Relaxed structures from a DFT study of gaseous SiMe2(NCO); name: (isocyanato)dimethylsilicon

They can include metastable forms and fragments. An ion may have rearranged or come apart. Learned potentials proposed many of the starting structures.

The neutral form of SiMe2(NCO) (3 C, 6 H, 1 N, 1 O and 1 Si atoms, doublet), relaxed in ωB97X-D3(BJ):
12
pbc="F F F"
Si 0.092 -0.567 -0.251
C 0.177 -0.767 1.608
H -0.634 -1.397 1.977
H 1.127 -1.219 1.903
H 0.097 0.215 2.087
C 1.452 0.548 -0.893
H 1.374 1.532 -0.418
H 1.378 0.682 -1.974
H 2.434 0.129 -0.663
O -3.567 0.397 -1.608
C -2.506 0.27 -1.135
N -1.424 0.177 -0.633

The cation of SiMe2(NCO) (3 C, 6 H, 1 N, 1 O and 1 Si atoms, charge +1, singlet), relaxed in ωB97X-D3(BJ):
12
pbc="F F F"
Si 0.034 -0.024 0.021
C 0.161 -1.412 1.189
H -0.812 -1.837 1.433
H 0.808 -2.186 0.762
H 0.651 -1.064 2.107
C 1.469 0.888 -0.625
H 1.366 1.952 -0.386
H 1.494 0.805 -1.717
H 2.405 0.511 -0.21
O -3.583 1.126 -1.222
C -2.547 0.796 -0.865
N -1.446 0.445 -0.487

The anion of SiMe2(NCO) (3 C, 6 H, 1 N, 1 O and 1 Si atoms, charge -1, singlet), relaxed in ωB97X-D3(BJ):
12
pbc="F F F"
Si 0.199 -0.912 -0.481
C 0.207 -0.856 1.456
H -0.561 -1.514 1.877
H 1.178 -1.212 1.823
H 0.043 0.158 1.845
C 1.386 0.591 -0.776
H 1.109 1.466 -0.174
H 1.396 0.888 -1.831
H 2.41 0.3 -0.509
O -3.537 0.701 -1.447
C -2.452 0.355 -1.08
N -1.38 0.034 -0.703
